Relaxed surfaces of Zr2ZnN (Cmcm)

Miller indices refer to the conventional cell with roughly a = 3.3 Å, b = 17.0 Å, c = 4.4 Å. A slab's termination, or an adsorbate's site, needn't be the most stable one. Unless it was free, the lattice is the bulk crystal's, which may come from another functional.

A (010) slab (4 N, 4 Zn and 8 Zr atoms), relaxed in PBEsol:
16
Lattice="3.243 0 0 0 4.4252 0 0 0 30.6105" pbc="T T F"
Zn 0 1.106 7.548
Zr 1.621 3.319 8.645
N 0 3.319 10.177
Zr 0 1.106 10.381
Zr 1.621 3.319 11.741
N 1.621 1.106 11.968
Zr 0 1.106 13.515
Zn 1.621 3.319 14.633
Zn 1.621 1.106 15.977
Zr 0 3.319 17.096
N 1.621 3.319 18.642
Zr 1.621 1.106 18.869
Zr 0 3.319 20.229
N 0 1.106 20.433
Zr 1.621 1.106 21.965
Zn 0 3.319 23.063

A (010) slab with Zn2 beyond the crystal's formula (8 N, 10 Zn and 16 Zr atoms), relaxed in PBEsol:
34
Lattice="3.243 0 0 0 8.8504 0 0 0 33.3015" pbc="T T F"
Zn 0 3.318 7.7
Zn 0 1.049 8.866
Zn 0 5.588 8.866
Zr 1.621 3.319 9.979
Zr 1.621 7.743 9.985
N 0 3.319 11.549
N 0 7.743 11.518
Zr 0 1.105 11.729
Zr 0 5.532 11.729
Zr 1.621 3.318 13.099
Zr 1.621 7.744 13.081
N 1.621 1.109 13.308
N 1.621 5.528 13.31
Zr 0 1.1 14.858
Zr 0 5.537 14.861
Zn 1.621 3.317 15.979
Zn 1.621 7.746 15.98
Zn 1.621 1.108 17.323
Zn 1.621 5.53 17.321
Zr 0 3.325 18.443
Zr 0 7.738 18.44
N 1.621 3.316 19.994
N 1.621 7.748 19.992
Zr 1.621 1.107 20.203
Zr 1.621 5.532 20.22
Zr 0 3.32 21.573
Zr 0 7.744 21.572
N 0 1.106 21.753
N 0 5.532 21.784
Zr 1.621 1.106 23.323
Zr 1.621 5.532 23.316
Zn 0 3.376 24.435
Zn 0 7.688 24.435
Zn 0 1.107 25.602

A (010) slab with Zn2 beyond the crystal's formula (2 N, 4 Zn and 4 Zr atoms), relaxed in PBEsol:
10
Lattice="3.243 0 0 0 4.4252 0 0 0 24.8235" pbc="T T F"
Zn 0 3.319 7.668
Zn 0 1.106 8.864
Zr 1.621 3.319 9.952
N 0 3.319 11.544
Zr 0 1.106 11.73
Zr 1.621 3.319 13.093
N 1.621 1.106 13.28
Zr 0 1.106 14.872
Zn 1.621 3.319 15.96
Zn 1.621 1.106 17.156
